Relaxed surfaces of BNBe9O9 (Pmm2)

Miller indices refer to the conventional cell with roughly a = 2.7 Å, b = 13.4 Å, c = 3.8 Å. A slab's termination, or an adsorbate's site, needn't be the most stable one. Unless it was free, the lattice is the bulk crystal's, which may come from another functional.

A (010) slab (1 B, 9 Be, 1 N and 9 O atoms), relaxed in r2SCAN with the first 8 atoms held:
20
Lattice="2.6561 0 0 0 3.8005 0 0 0 25.4175" pbc="T T F"
O 0 0.94 10.74
Be 1.328 1.893 10.74
O 1.328 2.84 12.08
Be 0 3.792 12.084
O 0 0.94 13.432
Be 1.328 1.894 13.422
O 1.328 2.841 14.748
Be 0 3.79 14.77
O 1.328 2.887 6.735
Be 0 3.604 6.915
O 0 0.944 8.04
Be 1.328 1.881 8.004
O 1.328 2.836 9.399
Be 0 3.789 9.412
O 0 0.938 16.135
Be 1.328 1.94 16.112
N 1.328 3.001 17.464
B 0 3.79 17.488
Be 1.328 1.751 18.489
O 0 0.971 18.629

A (010) slab (2 B, 18 Be, 2 N and 18 O atoms), relaxed in r2SCAN:
40
Lattice="2.6561 0 0 0 7.601 0 0 0 26.7822" pbc="T T F"
N 1.328 6.905 6.716
B 0 7.489 6.883
Be 1.328 5.412 7.471
O 0 1.238 7.552
O 0 4.689 7.866
Be 1.328 1.894 8.015
Be 0 3.856 9.2
O 1.328 2.831 9.27
O 1.328 6.731 9.488
Be 0 7.446 9.638
O 0 1.002 10.721
Be 1.328 1.943 10.685
O 0 4.735 10.657
Be 1.328 5.676 10.687
O 1.328 2.871 12.027
Be 0 3.82 12.012
Be 0 0.013 12.093
O 1.328 6.66 12.074
O 0 0.966 13.407
Be 1.328 1.92 13.382
O 0 4.767 13.375
Be 1.328 5.721 13.4
O 1.328 2.86 14.708
Be 0 3.813 14.689
Be 0 0.019 14.77
O 1.328 6.671 14.756
O 0 0.934 16.125
Be 1.328 1.876 16.095
O 0 4.802 16.061
Be 1.328 5.744 16.097
Be 0 3.646 17.144
O 1.328 2.93 17.294
O 1.328 6.631 17.512
Be 0 0.055 17.583
Be 1.328 5.694 18.767
O 0 0.889 18.916
O 0 5.038 19.23
Be 1.328 1.612 19.311
B 0 3.689 19.899
N 1.328 3.104 20.066

A (152) slab (8 B, 72 Be, 8 N and 72 O atoms), relaxed in r2SCAN with the first 80 atoms held:
160
Lattice="6.5317 0 0 -2.2625 15.4356 0 0 0 22.9366" pbc="T T F"
O 4.842 0.011 9.416
Be 6.475 0.03 9.427
B 2.115 3.091 9.43
Be -0.046 4.573 9.435
O 4.82 4.579 9.386
O 2.631 6.186 9.417
Be 4.263 6.167 9.405
O 0.445 7.712 9.406
Be 2.08 7.72 9.413
Be -0.107 9.266 9.413
O 4.79 9.27 9.414
O 2.605 10.817 9.416
Be 4.239 10.815 9.418
O 0.419 12.364 9.417
Be 2.053 12.366 9.421
O -1.767 13.921 9.426
Be -0.132 13.911 9.423
O 2.66 1.613 9.456
Be 4.326 1.573 9.486
N 0.571 3.029 9.537
O 2.66 3.806 10.724
Be 2.103 5.394 10.743
O 4.816 6.939 10.744
O 0.5 0.839 10.793
Be 2.166 0.799 10.823
B -0.045 2.317 10.768
Be 4.326 3.8 10.773
O 0.471 5.412 10.754
Be -0.081 6.946 10.751
O 2.63 8.496 10.752
Be 4.265 8.492 10.751
O 0.444 10.043 10.753
Be 2.079 10.042 10.756
Be -0.107 11.592 10.759
O 4.79 11.59 10.755
O 2.605 13.147 10.764
Be 4.24 13.137 10.761
O 0.419 14.673 10.754
Be 2.052 14.692 10.764
N 4.942 2.255 10.875
O 4.871 0.066 12.131
B 4.326 1.543 12.106
O 0.5 3.032 12.061
Be 2.166 3.026 12.111
Be -0.057 4.62 12.081
O 4.842 4.639 12.092
O 2.656 6.165 12.082
Be 4.291 6.172 12.089
O 0.47 7.723 12.089
Be 2.104 7.718 12.089
Be -0.081 9.268 12.094
O 4.816 9.269 12.091
O 2.63 10.816 12.093
Be 4.265 10.819 12.097
O 0.445 12.373 12.102
Be 2.08 12.363 12.099
O -1.741 13.899 12.092
Be -0.108 13.919 12.102
Be 0.005 0.025 12.161
N 2.782 1.481 12.213
B 2.166 0.77 13.444
Be 0.005 2.252 13.449
O 4.871 2.258 13.399
Be 4.314 3.846 13.419
O 2.682 3.865 13.43
O 0.496 5.391 13.42
Be 2.131 5.399 13.427
Be -0.056 6.945 13.427
O 4.841 6.949 13.427
O 2.656 8.496 13.429
Be 4.291 8.494 13.432
O 0.47 10.043 13.431
Be 2.104 10.045 13.435
Be -0.081 11.59 13.437
O 4.816 11.6 13.44
O 2.631 13.126 13.43
Be 4.263 13.145 13.44
O 0.449 14.728 13.469
Be 2.114 14.687 13.499
N 0.622 0.708 13.551
O 2.644 1.605 6.738
O 0.481 7.762 6.743
O 4.824 9.317 6.742
O 2.634 10.866 6.744
O 0.445 12.418 6.748
O -1.746 13.962 6.746
O 4.86 0.104 6.758
O 0.467 3.249 6.811
O 2.673 6.202 6.753
Be 4.153 1.444 6.926
N 4.879 4.531 6.886
Be 4.171 5.976 6.942
Be 1.985 7.554 6.918
Be -0.207 9.117 6.914
Be 4.135 10.667 6.92
Be 1.946 12.215 6.923
Be -0.244 13.767 6.925
Be 4.094 15.308 6.92
Be 2.022 2.983 6.977
B -0.259 4.407 7.076
O 0.477 0.798 8.048
Be 2.102 0.793 8.024
O 0.435 5.352 7.966
Be 2.136 5.36 8.025
Be -0.112 6.954 7.996
O 4.811 6.956 8.048
O 2.624 8.501 8.043
Be 4.248 8.492 8.014
Be 2.064 10.038 8.017
O 0.437 10.05 8.045
Be -0.124 11.587 8.021
O 4.781 11.603 8.05
Be 4.219 13.137 8.024
O 2.593 13.152 8.048
Be 2.033 14.689 8.029
Be -0.063 2.314 8.147
O 4.811 2.377 8.11
B 4.237 3.825 8.061
O 0.405 14.706 8.058
N 2.72 3.81 8.191
O 2.715 1.504 14.748
B 0.039 0.006 14.811
O 0.522 3.086 14.8
Be 2.147 3.06 14.809
Be -0.044 4.609 14.83
O 4.862 4.624 14.78
O 2.674 6.177 14.794
Be 4.3 6.162 14.823
O 0.487 7.726 14.795
Be 2.113 7.712 14.831
Be -0.073 9.267 14.834
O 4.833 9.279 14.802
O 2.651 10.825 14.81
Be 4.277 10.821 14.84
O 0.47 12.347 14.781
Be 2.087 12.352 14.817
O -1.685 13.964 14.839
Be 4.364 1.469 14.868
Be -0.02 13.901 14.933
N 2.781 15.393 14.891
Be -0.122 2.11 15.906
Be 4.222 3.695 15.92
Be 2.028 5.228 15.92
Be -0.159 6.788 15.924
Be 4.185 8.337 15.927
Be 1.996 9.886 15.935
Be -0.176 11.453 15.944
B 2.043 14.518 15.854
Be 2.149 0.557 15.962
O 0.591 0.727 16.046
Be 4.196 13.026 15.957
O 4.925 2.367 16.101
O 2.716 3.875 16.086
O 0.529 5.439 16.096
O 4.871 6.984 16.096
O 2.684 8.535 16.102
O 0.496 10.088 16.109
O -1.685 11.658 16.103
O 2.678 13.227 16.079
N 0.692 14.673 16.188

A (100) slab (4 B, 36 Be, 4 N and 36 O atoms), relaxed in r2SCAN with the first 40 atoms held:
80
Lattice="3.8005 0 0 0 13.3622 0 0 0 22.7164" pbc="T T F"
B 0.01 0 9.366
O 0.947 1.266 9.366
Be 3.79 2.651 9.366
O 0.94 3.989 9.366
Be 3.792 5.337 9.366
O 0.94 6.681 9.366
Be 3.792 8.025 9.366
O 0.94 9.373 9.366
Be 3.79 10.711 9.366
O 0.947 12.096 9.366
N 3.013 0 10.694
Be 1.953 1.286 10.694
O 2.841 2.673 10.694
Be 1.894 3.999 10.694
O 2.84 5.341 10.694
Be 1.893 6.681 10.694
O 2.84 8.021 10.694
Be 1.894 9.363 10.694
O 2.841 10.689 10.694
Be 1.953 12.076 10.694
B 0.01 0 12.022
O 0.947 1.266 12.022
Be 3.79 2.651 12.022
O 0.94 3.989 12.022
Be 3.792 5.337 12.022
O 0.94 6.681 12.022
Be 3.792 8.025 12.022
O 0.94 9.373 12.022
Be 3.79 10.711 12.022
O 0.947 12.096 12.022
N 3.013 0 13.35
Be 1.953 1.286 13.35
O 2.841 2.673 13.35
Be 1.894 3.999 13.35
O 2.84 5.341 13.35
Be 1.893 6.681 13.35
O 2.84 8.021 13.35
Be 1.894 9.363 13.35
O 2.841 10.689 13.35
Be 1.953 12.076 13.35
O 0.851 1.207 6.714
O 0.88 3.959 6.69
O 0.881 6.681 6.691
O 0.88 9.403 6.69
O 0.851 12.155 6.714
Be 0.168 2.634 6.892
Be 0.181 5.33 6.871
Be 0.181 8.033 6.871
Be 0.168 10.728 6.892
B 0.23 0 7.047
N 2.983 0 8.048
O 2.823 2.656 7.978
Be 1.888 4.007 7.986
O 2.829 5.332 7.976
Be 1.892 6.681 7.98
O 2.829 8.03 7.976
Be 1.888 9.356 7.986
O 2.823 10.707 7.978
Be 1.97 1.305 8.051
Be 1.97 12.057 8.051
B 3.8 0 14.732
O 0.957 1.291 14.677
O 0.933 4.003 14.7
O 0.933 6.681 14.704
O 0.933 9.359 14.7
O 0.957 12.071 14.677
Be 0.01 2.631 14.774
Be 0.004 5.333 14.766
Be 0.004 8.029 14.766
Be 0.01 10.731 14.774
Be 2.075 4.003 15.837
Be 2.078 6.681 15.84
Be 2.075 9.359 15.837
N 3.008 0 15.932
Be 2.139 1.29 15.86
Be 2.139 12.072 15.86
O 2.783 2.689 15.994
O 2.785 5.348 16.006
O 2.785 8.014 16.006
O 2.783 10.673 15.994
